Relaxed structures: P4/mmm TiAlN2(001) [rock salt (100)] on P21/c As2Se3(010)

6 cells of TiAlN2(001) on 1 of As2Se3(010), with [110] along [100]; the film is strained by +4.2% and −2.3% in the plane and −0.2% along its normal. The learned potential PET-MAD placed the film on the substrate, for up to three pairs of terminations. DFT then relaxed up to 6 Å on each side of the interface, with the rest of the substrate held and the rest of the film rigid, and the same atoms of each slab alone.

The interface (18 Al, 20 As, 36 N, 30 Se and 18 Ti atoms), relaxed in r2SCAN+rVV10:
122
Lattice="4.3063 0 0 -0.1093 12.1222 0 0 0 50.4" pbc="T T F"
Se 2.314 10.37 7.286
Se 2.379 4.961 7.441
As 3.853 12.05 8.135
As 3.94 3.297 8.277
Se 0.331 7.639 8.334
Se 2.532 1.573 9.274
As 1.745 9.346 9.369
As 1.745 6.024 9.487
Se 0.171 11.004 10.193
Se 0.216 4.325 10.37
Se 4.123 7.921 12.27
Se 4.177 1.185 12.554
As 2.615 6.195 13.117
As 2.608 2.859 13.335
Se 1.805 10.65 13.382
Se 4.013 4.589 14.342
As 0.4 8.92 14.389
As 0.517 0.134 14.607
Se 1.97 7.246 15.17
Se 2.025 1.86 15.454
Se 2.172 10.262 17.261
Se 2.227 4.877 17.546
As 3.68 11.988 18.108
As 3.797 3.203 18.326
Se 0.184 7.533 18.373
Se 2.391 1.472 19.333
As 1.589 9.264 19.38
As 1.582 5.927 19.598
Se 0.02 10.938 20.161
Se 0.074 4.201 20.445
Se 4.123 7.921 22.252
Se 4.177 1.185 22.536
As 2.615 6.195 23.099
As 2.608 2.859 23.317
Se 1.805 10.65 23.364
Se 4.013 4.589 24.324
As 0.4 8.92 24.371
As 0.517 0.134 24.589
Se 1.97 7.246 25.152
Se 2.025 1.86 25.436
Se 2.281 10.301 27.024
Se 2.416 5.048 27.742
As 3.806 11.804 27.701
As 3.769 3.075 28.008
Se 2.492 1.326 29.091
Se 0.275 7.349 29.991
As 1.844 5.477 30.067
As 1.944 9.268 30.051
Se 0.296 10.99 30.117
Se 0.418 3.588 30.215
Ti 0.186 7.384 32.685
Ti 2.325 9.397 32.713
Ti 0.135 11.425 32.729
N 0.23 1.317 32.838
Ti 2.383 1.317 32.802
Ti 0.18 3.336 32.801
Ti 2.382 5.366 32.812
N 2.373 3.341 32.889
N 0.17 5.369 32.917
N 2.335 7.378 32.866
N 0.136 9.391 32.919
N 2.294 11.421 32.861
Al 2.328 7.4 34.849
Al 2.292 11.399 34.844
Al 0.227 1.306 34.853
N 2.383 1.314 34.867
N 0.216 3.332 34.894
Al 2.355 3.345 34.871
Al 0.201 5.383 34.872
N 2.329 5.365 34.898
N 0.172 7.382 34.89
Al 0.156 9.393 34.856
N 2.298 9.401 34.899
N 0.135 11.427 34.878
Ti 2.379 1.317 36.941
Ti 0.138 11.424 36.948
N 0.228 1.319 36.98
Ti 0.208 3.336 36.953
N 2.363 3.34 36.979
N 0.19 5.362 36.984
Ti 2.343 5.366 36.955
Ti 0.171 7.385 36.957
N 2.325 7.384 36.989
N 0.152 9.404 36.985
Ti 2.302 9.402 36.956
N 2.289 11.422 36.982
Al 0.227 1.321 39.05
N 2.38 1.321 39.05
N 0.208 3.341 39.05
Al 2.362 3.341 39.05
Al 0.19 5.362 39.05
N 2.343 5.362 39.05
N 0.172 7.382 39.05
Al 2.325 7.382 39.05
Al 0.154 9.403 39.05
N 2.307 9.403 39.05
N 0.136 11.423 39.05
Al 2.289 11.423 39.05
N 0.226 1.321 41.117
Ti 2.379 1.321 41.124
Ti 0.208 3.341 41.124
N 2.361 3.341 41.117
N 0.19 5.361 41.117
Ti 2.343 5.361 41.124
Ti 0.171 7.382 41.124
N 2.325 7.382 41.117
N 0.153 9.402 41.117
Ti 2.306 9.402 41.124
Ti 0.135 11.422 41.124
N 2.288 11.422 41.117
Al 0.227 1.324 43.183
Al 2.362 3.345 43.183
Al 0.191 5.365 43.183
Al 2.326 7.385 43.183
Al 0.154 9.406 43.183
Al 2.289 11.426 43.183
N 2.374 1.321 43.272
N 0.202 3.342 43.272
N 2.337 5.362 43.272
N 0.166 7.383 43.272
N 2.301 9.403 43.272
N 0.13 11.423 43.272

The strained slab of P4/mmm TiAlN2(001) [rock salt (100)] alone (18 Al, 36 N and 18 Ti atoms), relaxed in r2SCAN+rVV10:
72
Lattice="4.3063 0 0 -0.1093 12.1222 0 0 0 24" pbc="T T F"
N 0.235 1.371 6.754
Ti 2.388 1.371 6.796
Ti 0.217 3.391 6.796
N 2.37 3.391 6.754
N 0.199 5.411 6.754
Ti 2.352 5.411 6.796
Ti 0.18 7.432 6.796
N 2.334 7.432 6.754
N 0.163 9.452 6.754
Ti 2.316 9.452 6.796
Ti 0.144 11.472 6.796
N 2.298 11.472 6.754
Al 0.236 1.37 8.82
N 2.388 1.371 8.81
N 0.217 3.391 8.81
Al 2.371 3.391 8.82
Al 0.2 5.411 8.82
N 2.352 5.411 8.81
N 0.18 7.431 8.81
Al 2.334 7.432 8.82
Al 0.163 9.452 8.82
N 2.315 9.452 8.81
N 0.144 11.472 8.81
Al 2.298 11.472 8.82
N 0.235 1.37 10.893
Ti 2.388 1.37 10.9
Ti 0.217 3.391 10.9
N 2.37 3.391 10.893
N 0.199 5.411 10.894
Ti 2.352 5.411 10.9
Ti 0.18 7.431 10.9
N 2.334 7.431 10.893
N 0.162 9.452 10.893
Ti 2.315 9.452 10.9
Ti 0.144 11.472 10.9
N 2.297 11.472 10.894
Al 0.235 1.37 12.981
N 2.388 1.37 12.981
N 0.217 3.391 12.981
Al 2.37 3.391 12.981
Al 0.199 5.411 12.981
N 2.352 5.411 12.981
N 0.181 7.431 12.981
Al 2.334 7.431 12.981
Al 0.162 9.452 12.981
N 2.315 9.452 12.981
N 0.144 11.472 12.981
Al 2.297 11.472 12.981
N 0.234 1.37 15.048
N 2.369 3.39 15.048
N 0.198 5.41 15.048
N 2.333 7.431 15.048
N 0.162 9.451 15.048
N 2.296 11.472 15.048
Ti 2.388 1.37 15.055
Ti 0.216 3.39 15.055
Ti 2.351 5.41 15.055
Ti 0.18 7.431 15.055
Ti 2.315 9.451 15.055
Ti 0.143 11.472 15.055
Al 0.236 1.373 17.114
Al 2.371 3.394 17.114
Al 0.199 5.414 17.114
Al 2.334 7.434 17.114
Al 0.163 9.455 17.114
Al 2.298 11.475 17.114
N 2.382 1.371 17.203
N 0.211 3.391 17.203
N 2.346 5.411 17.203
N 0.174 7.432 17.203
N 2.309 9.452 17.203
N 0.138 11.472 17.203

The interface (18 Al, 20 As, 36 N, 30 Se and 18 Ti atoms), relaxed in r2SCAN+rVV10:
122
Lattice="4.3063 0 0 -0.1093 12.1222 0 0 0 50.4" pbc="T T F"
Se 2.314 10.37 7.322
Se 2.379 4.961 7.477
As 3.853 12.05 8.171
As 3.94 3.297 8.313
Se 0.331 7.639 8.37
Se 2.532 1.573 9.31
As 1.745 9.346 9.405
As 1.745 6.024 9.523
Se 0.171 11.004 10.229
Se 0.216 4.325 10.406
Se 4.123 7.921 12.306
Se 4.177 1.185 12.591
As 2.615 6.195 13.153
As 2.608 2.859 13.371
Se 1.805 10.65 13.418
Se 4.013 4.589 14.378
As 0.4 8.92 14.425
As 0.517 0.134 14.643
Se 1.97 7.246 15.206
Se 2.025 1.86 15.49
Se 2.172 10.262 17.297
Se 2.227 4.877 17.581
As 3.68 11.988 18.144
As 3.797 3.203 18.362
Se 0.184 7.533 18.409
Se 2.391 1.472 19.369
As 1.589 9.264 19.416
As 1.582 5.927 19.634
Se 0.02 10.938 20.197
Se 0.074 4.201 20.482
Se 4.123 7.921 22.288
Se 4.177 1.185 22.573
As 2.615 6.195 23.135
As 2.608 2.859 23.353
Se 1.805 10.65 23.4
Se 4.013 4.589 24.36
As 0.4 8.92 24.407
As 0.517 0.134 24.625
Se 1.97 7.246 25.188
Se 2.025 1.86 25.472
Se 2.266 10.278 27.023
As 3.776 11.784 27.689
Se 2.374 5.081 27.861
As 3.761 3.086 28.051
Se 2.459 1.309 29.032
Se 0.315 7.305 30.145
As 1.989 9.255 30.114
As 1.822 5.377 30.177
Se 0.303 10.962 30.167
Se 0.338 3.521 30.281
Al 2.294 9.306 32.648
Al 0.146 7.275 32.71
Al 0.078 11.343 32.68
N 0.209 1.233 32.899
Al 2.323 1.231 32.927
Al 0.139 3.231 32.853
N 2.348 3.228 32.919
N 0.142 5.252 32.933
Al 2.356 5.254 32.903
N 2.309 7.25 32.917
N 0.081 9.296 32.931
N 2.277 11.376 32.899
Ti 2.296 7.302 34.932
Ti 0.122 9.307 34.904
Ti 2.259 11.307 34.932
Ti 0.197 1.21 34.968
N 2.35 1.218 35.015
N 0.181 3.241 35.024
Ti 2.328 3.245 34.984
Ti 0.173 5.274 34.967
N 2.317 5.268 35.015
N 0.148 7.291 35.039
N 2.272 9.307 35.03
N 0.106 11.321 35.034
N 0.198 1.225 37.094
Al 2.352 1.213 37.068
Al 0.179 3.244 37.069
N 2.334 3.243 37.096
N 0.161 5.263 37.097
Al 2.319 5.276 37.068
Al 0.144 7.298 37.061
N 2.298 7.284 37.093
N 0.124 9.307 37.096
Al 2.277 9.307 37.062
Al 0.108 11.314 37.062
N 2.26 11.329 37.092
Ti 0.198 1.224 39.175
N 2.352 1.224 39.175
N 0.18 3.245 39.175
Ti 2.333 3.245 39.175
Ti 0.162 5.265 39.175
N 2.315 5.265 39.175
N 0.144 7.285 39.175
Ti 2.297 7.285 39.175
Ti 0.126 9.306 39.175
N 2.279 9.306 39.175
N 0.107 11.326 39.175
Ti 2.26 11.326 39.175
N 0.197 1.225 41.245
Al 2.357 1.225 41.246
Al 0.186 3.245 41.246
N 2.332 3.245 41.245
N 0.16 5.266 41.245
Al 2.321 5.266 41.246
Al 0.15 7.286 41.246
N 2.295 7.286 41.245
N 0.124 9.306 41.245
Al 2.284 9.306 41.246
Al 0.113 11.327 41.246
N 2.259 11.327 41.245
Ti 0.195 1.221 43.242
Ti 2.33 3.241 43.242
Ti 0.158 5.262 43.242
Ti 2.293 7.282 43.242
Ti 0.122 9.303 43.242
Ti 2.257 11.323 43.242
N 2.348 1.221 43.286
N 0.177 3.242 43.286
N 2.312 5.262 43.286
N 0.14 7.282 43.286
N 2.275 9.303 43.286
N 0.104 11.323 43.286

The strained slab of P4/mmm TiAlN2(001) [rock salt (100)] alone (18 Al, 36 N and 18 Ti atoms), relaxed in r2SCAN+rVV10:
72
Lattice="4.3063 0 0 -0.1093 12.1222 0 0 0 24" pbc="T T F"
N 0.217 1.285 6.759
N 2.352 3.306 6.759
N 0.179 5.326 6.759
N 2.314 7.347 6.759
N 0.143 9.367 6.759
N 2.279 11.388 6.759
Al 2.387 1.286 6.87
Al 0.216 3.306 6.87
Al 2.354 5.326 6.87
Al 0.185 7.346 6.87
Al 2.319 9.367 6.87
Al 0.145 11.387 6.87
Ti 0.224 1.286 8.914
N 2.377 1.286 8.912
N 0.206 3.306 8.912
Ti 2.359 3.306 8.914
Ti 0.188 5.326 8.914
N 2.341 5.326 8.912
N 0.17 7.347 8.912
Ti 2.323 7.347 8.914
Ti 0.151 9.367 8.914
N 2.304 9.367 8.912
N 0.133 11.387 8.912
Ti 2.286 11.387 8.914
N 0.224 1.286 11.006
Al 2.378 1.286 11.003
Al 0.207 3.306 11.003
N 2.359 3.306 11.006
N 0.188 5.326 11.006
Al 2.342 5.326 11.003
Al 0.17 7.347 11.003
N 2.323 7.347 11.006
N 0.151 9.367 11.006
Al 2.305 9.367 11.003
Al 0.134 11.387 11.003
N 2.286 11.387 11.006
Ti 0.224 1.285 13.091
N 2.377 1.285 13.091
N 0.206 3.306 13.091
Ti 2.359 3.306 13.091
Ti 0.188 5.326 13.091
N 2.341 5.326 13.091
N 0.17 7.346 13.091
Ti 2.323 7.346 13.091
Ti 0.151 9.367 13.091
N 2.305 9.367 13.091
N 0.133 11.387 13.091
Ti 2.286 11.387 13.091
N 0.222 1.286 15.16
Al 2.383 1.286 15.162
Al 0.212 3.306 15.162
N 2.357 3.306 15.16
N 0.186 5.327 15.16
Al 2.347 5.327 15.162
Al 0.175 7.347 15.162
N 2.321 7.347 15.16
N 0.15 9.367 15.16
Al 2.31 9.367 15.162
Al 0.139 11.388 15.162
N 2.285 11.388 15.16
Ti 0.221 1.282 17.157
N 2.374 1.282 17.201
N 0.203 3.303 17.201
Ti 2.356 3.303 17.157
Ti 0.184 5.323 17.157
N 2.338 5.323 17.201
N 0.166 7.343 17.201
Ti 2.319 7.343 17.157
Ti 0.148 9.364 17.157
N 2.301 9.364 17.201
N 0.13 11.384 17.201
Ti 2.283 11.384 17.157
